Relaxed structures: P6/mmm SrAg5(10-10) on P21/c Pb2O3(10-2)

3 cells of SrAg5(10-10) on 1 of Pb2O3(10-2), with [1-210] along [010]; the film is strained by +3.0% and −0.7% in the plane and −1.0% along its normal. The learned potential PET-MAD placed the film on the substrate, for up to three pairs of terminations. DFT then relaxed up to 6 Å on each side of the interface, with the rest of the substrate held and the rest of the film rigid, and the same atoms of each slab alone.

The interface (45 Ag, 72 O, 48 Pb and 9 Sr atoms), relaxed in r2SCAN+rVV10:
174
Lattice="5.6587 0 0 0 14.0475 0 0 0 50.4" pbc="T T F"
O 0.557 2.831 6.861
Pb 1.472 5.455 6.872
O 2.272 9.856 6.86
Pb 1.358 12.479 6.87
O 4.973 5.408 7.508
O 3.515 12.43 7.504
Pb 4.398 3.389 7.747
Pb 4.091 10.411 7.746
O 3.43 1.47 7.76
O 5.06 8.496 7.76
O 0.81 0.003 8.531
O 2.489 4.088 8.476
O 2.023 7.027 8.528
O 0.339 11.112 8.473
Pb 1.532 2.007 8.614
Pb 1.298 9.031 8.616
Pb 4.205 6.819 9.227
Pb 4.281 13.84 9.219
O 5.404 2.934 9.595
O 3.084 9.959 9.594
O 2.448 1.865 10.636
O 0.381 8.887 10.636
Pb 1.364 5.011 10.838
Pb 1.463 12.035 10.837
O 3.555 4.782 11.444
O 4.932 11.806 11.446
Pb 4.268 2.799 11.481
Pb 4.22 9.822 11.481
O 5.165 0.815 11.694
O 3.324 7.837 11.693
O 0.516 3.418 12.389
O 2.313 10.442 12.389
Pb 1.39 1.418 12.594
Pb 1.439 8.441 12.594
O 0.718 6.457 12.666
O 2.111 13.481 12.666
Pb 4.188 6.242 13.289
Pb 4.3 13.265 13.289
O 3.211 2.406 13.378
O 5.278 9.43 13.378
O 0.381 1.306 14.561
Pb 1.47 4.494 14.65
O 2.448 8.33 14.561
Pb 1.359 11.518 14.65
Pb 4.219 2.295 15.344
O 4.94 4.279 15.273
Pb 4.269 9.318 15.344
O 3.547 11.303 15.273
O 3.346 0.294 15.55
O 5.142 7.318 15.55
O 2.313 2.888 16.264
O 0.516 9.912 16.264
Pb 1.439 0.887 16.47
O 2.111 5.926 16.542
Pb 1.39 7.911 16.47
O 0.718 12.95 16.542
Pb 4.3 5.711 17.164
Pb 4.188 12.735 17.164
O 5.278 1.876 17.254
O 3.211 8.9 17.254
O 2.448 0.776 18.436
O 0.381 7.799 18.436
Pb 1.359 3.964 18.526
Pb 1.47 10.988 18.526
O 3.547 3.749 19.148
O 4.94 10.773 19.148
Pb 4.269 1.764 19.22
Pb 4.219 8.788 19.22
O 3.346 6.787 19.426
O 5.142 13.811 19.426
O 0.516 2.358 20.14
O 2.313 9.381 20.14
Pb 1.39 0.357 20.346
Pb 1.439 7.381 20.346
O 0.718 5.396 20.417
O 2.111 12.42 20.417
Pb 4.188 5.181 21.04
Pb 4.3 12.205 21.04
O 3.211 1.346 21.129
O 5.278 8.369 21.129
O 0.381 0.245 22.312
O 2.448 7.269 22.312
Pb 1.47 3.434 22.401
Pb 1.359 10.457 22.401
O 4.94 3.219 23.024
O 3.547 10.242 23.024
Pb 4.219 1.234 23.096
Pb 4.269 8.258 23.096
O 5.142 6.257 23.301
O 3.346 13.281 23.301
O 0.507 8.916 23.939
O 2.273 1.799 24.068
Pb 1.409 6.896 24.208
Pb 1.416 13.825 24.236
O 2.052 4.854 24.34
O 0.692 11.862 24.328
Pb 4.24 4.77 24.885
O 3.248 7.758 24.916
Pb 4.15 11.687 24.898
O 5.288 0.831 25.045
Pb 1.283 2.708 26.065
Pb 1.507 9.735 26.091
O 2.427 13.723 26.206
O 0.788 7.416 26.276
O 3.421 2.599 26.86
Pb 4.261 0.65 27.101
O 3.583 5.537 27.112
O 4.986 12.687 27.132
Pb 4.21 7.834 27.495
Pb 1.423 5.892 27.729
O 5.582 9.861 27.73
O 0.463 1.384 27.895
Pb 1.499 13.036 28.127
O 2.531 10.777 28.151
Pb 4.261 3.962 28.418
Pb 4.446 11.32 28.837
O 3.304 0.447 29.066
O 2.543 7.252 29.286
O 5.496 7.215 29.373
Sr 1.292 9.225 29.646
O 2.377 3.954 29.722
Sr 1.503 1.792 30.023
Sr 1.315 5.849 30.806
Ag 4.076 13.361 30.829
Ag 4.091 8.018 30.861
Ag 4.105 3.737 31.174
Ag 4.123 10.724 32.249
Ag 4.253 1.373 32.592
Ag 4.164 6.037 32.73
Ag 2.718 8.436 33.222
Ag 5.54 8.45 33.226
Ag 5.583 13.015 33.181
Ag 5.647 3.703 33.34
Ag 2.773 13.04 33.273
Ag 2.813 3.676 33.5
Ag 1.337 1.316 33.909
Ag 1.326 10.738 33.935
Ag 1.33 6.093 34.072
Sr 4.133 1.368 35.694
Ag 1.304 3.709 35.694
Sr 4.133 6.05 35.694
Ag 1.304 8.391 35.694
Sr 4.133 10.733 35.694
Ag 1.304 13.074 35.694
Ag 1.304 1.367 37.323
Ag 1.304 6.05 37.323
Ag 1.304 10.732 37.323
Ag 2.717 3.711 38.139
Ag 5.547 3.71 38.136
Ag 2.717 8.393 38.139
Ag 5.547 8.392 38.136
Ag 2.717 13.076 38.139
Ag 5.547 13.075 38.136
Ag 4.133 1.367 38.952
Ag 4.133 6.05 38.952
Ag 4.133 10.732 38.952
Sr 1.306 1.366 40.537
Sr 1.306 6.048 40.537
Sr 1.306 10.731 40.537
Ag 4.133 3.71 40.557
Ag 4.133 8.392 40.557
Ag 4.133 13.075 40.557
Ag 4.134 1.371 42.315
Ag 4.134 6.054 42.315
Ag 4.134 10.736 42.315
Ag 2.68 3.713 42.926
Ag 5.586 3.712 42.924
Ag 2.68 8.396 42.926
Ag 5.586 8.395 42.924
Ag 2.68 13.078 42.926
Ag 5.586 13.077 42.924
Ag 1.303 1.371 43.607
Ag 1.303 6.054 43.607
Ag 1.303 10.736 43.607

The slab of P21/c Pb2O3(10-2) alone (72 O and 48 Pb atoms), relaxed in r2SCAN+rVV10:
120
Lattice="5.6587 0 0 0 14.0475 0 0 0 35.84" pbc="T T F"
O 0.557 2.831 6.936
Pb 1.472 5.455 6.946
O 2.272 9.856 6.935
Pb 1.358 12.479 6.945
O 4.973 5.408 7.582
O 3.515 12.43 7.579
O 3.43 1.47 7.834
Pb 4.398 3.389 7.822
O 5.06 8.496 7.835
Pb 4.091 10.411 7.82
O 0.339 11.112 8.548
O 0.81 0.003 8.605
O 2.489 4.088 8.55
O 2.023 7.027 8.603
Pb 1.532 2.007 8.689
Pb 1.298 9.031 8.69
Pb 4.205 6.819 9.302
Pb 4.281 13.84 9.294
O 5.404 2.934 9.67
O 3.084 9.959 9.668
O 2.448 1.865 10.71
O 0.381 8.887 10.711
Pb 1.364 5.011 10.913
Pb 1.463 12.035 10.912
O 3.555 4.782 11.519
O 4.932 11.806 11.521
Pb 4.268 2.799 11.555
Pb 4.22 9.822 11.555
O 5.165 0.815 11.768
O 3.324 7.837 11.768
O 0.516 3.418 12.463
O 2.313 10.442 12.463
Pb 1.39 1.418 12.669
O 0.718 6.457 12.741
Pb 1.439 8.441 12.669
O 2.111 13.481 12.741
Pb 4.188 6.242 13.363
Pb 4.3 13.265 13.363
O 3.211 2.406 13.453
O 5.278 9.43 13.453
O 0.381 1.306 14.635
O 2.448 8.33 14.635
Pb 1.47 4.494 14.725
Pb 1.359 11.518 14.725
O 4.94 4.279 15.347
O 3.547 11.303 15.347
Pb 4.219 2.295 15.419
Pb 4.269 9.318 15.419
O 3.346 0.294 15.625
O 5.142 7.318 15.625
O 2.313 2.888 16.339
O 0.516 9.912 16.339
Pb 1.439 0.887 16.545
Pb 1.39 7.911 16.545
O 2.111 5.926 16.616
O 0.718 12.95 16.616
Pb 4.3 5.711 17.239
Pb 4.188 12.735 17.239
O 5.278 1.876 17.328
O 3.211 8.9 17.328
O 2.448 0.776 18.511
O 0.381 7.799 18.511
Pb 1.359 3.964 18.6
Pb 1.47 10.988 18.6
O 3.547 3.749 19.223
O 4.94 10.773 19.223
Pb 4.269 1.764 19.295
Pb 4.219 8.788 19.295
O 3.346 6.787 19.5
O 5.142 13.811 19.5
O 0.516 2.358 20.215
O 2.313 9.381 20.215
Pb 1.39 0.357 20.42
Pb 1.439 7.381 20.42
O 0.718 5.396 20.492
O 2.111 12.42 20.492
Pb 4.188 5.181 21.115
Pb 4.3 12.205 21.115
O 3.211 1.346 21.204
O 5.278 8.369 21.204
O 0.381 0.245 22.387
O 2.448 7.269 22.387
Pb 1.47 3.434 22.476
Pb 1.359 10.457 22.476
O 4.94 3.219 23.099
O 3.547 10.242 23.099
Pb 4.219 1.234 23.17
Pb 4.269 8.258 23.17
O 5.142 6.257 23.376
O 3.346 13.281 23.376
O 2.325 1.835 24.061
O 0.504 8.859 24.062
O 2.116 4.897 24.323
Pb 1.392 6.874 24.278
O 0.715 11.92 24.324
Pb 1.438 13.898 24.278
Pb 4.3 4.663 24.933
Pb 4.188 11.687 24.932
O 5.272 0.79 25.12
O 3.216 7.815 25.12
O 0.264 6.747 26.161
O 2.567 13.772 26.161
Pb 1.458 2.85 26.539
Pb 1.373 9.873 26.538
Pb 4.365 0.651 27.147
Pb 4.124 7.675 27.146
O 3.633 2.649 27.233
O 4.857 9.673 27.233
O 3.175 5.595 27.271
O 5.315 12.617 27.272
O 0.613 1.18 28.006
Pb 1.266 6.286 28.001
O 2.218 8.203 28.006
Pb 1.565 13.31 28.001
O 0.681 4.271 28.241
O 2.151 11.296 28.238
Pb 4.202 4.255 28.881
O 5.1 6.825 28.887
Pb 4.288 11.279 28.881
O 3.387 13.853 28.887

The strained slab of P6/mmm SrAg5(10-10) alone (45 Ag and 9 Sr atoms), relaxed in r2SCAN+rVV10:
54
Lattice="5.6587 0 0 0 14.0475 0 0 0 25.92" pbc="T T F"
Sr 1.347 1.447 6.597
Ag 4.169 3.788 6.599
Sr 1.343 6.129 6.597
Ag 4.168 8.47 6.599
Sr 1.348 10.813 6.597
Ag 4.164 13.153 6.599
Ag 4.175 1.446 8.209
Ag 4.172 6.128 8.209
Ag 4.177 10.811 8.209
Ag 2.745 3.786 8.977
Ag 5.6 3.788 8.975
Ag 2.745 8.471 8.977
Ag 5.601 8.468 8.975
Ag 2.747 13.151 8.979
Ag 5.603 13.152 8.972
Ag 1.343 1.445 9.802
Ag 1.344 6.128 9.802
Ag 1.342 10.81 9.802
Sr 4.172 1.445 11.421
Ag 1.343 3.786 11.421
Sr 4.172 6.127 11.421
Ag 1.343 8.468 11.421
Sr 4.172 10.81 11.421
Ag 1.343 13.151 11.421
Ag 1.343 1.444 13.049
Ag 1.343 6.127 13.049
Ag 1.343 10.809 13.049
Ag 2.757 3.788 13.865
Ag 5.587 3.787 13.862
Ag 2.757 8.47 13.865
Ag 5.587 8.469 13.862
Ag 2.757 13.153 13.865
Ag 5.587 13.152 13.862
Ag 4.172 1.444 14.678
Ag 4.172 6.127 14.678
Ag 4.172 10.809 14.678
Sr 1.345 1.443 16.263
Ag 4.172 3.787 16.283
Sr 1.345 6.125 16.263
Ag 4.172 8.47 16.283
Sr 1.345 10.808 16.263
Ag 4.172 13.152 16.283
Ag 4.173 1.448 18.041
Ag 4.173 6.131 18.041
Ag 4.173 10.813 18.041
Ag 2.72 3.79 18.652
Ag 5.625 3.789 18.65
Ag 2.72 8.473 18.652
Ag 5.625 8.472 18.65
Ag 2.72 13.155 18.652
Ag 5.625 13.154 18.65
Ag 1.342 1.448 19.333
Ag 1.342 6.131 19.333
Ag 1.342 10.813 19.333
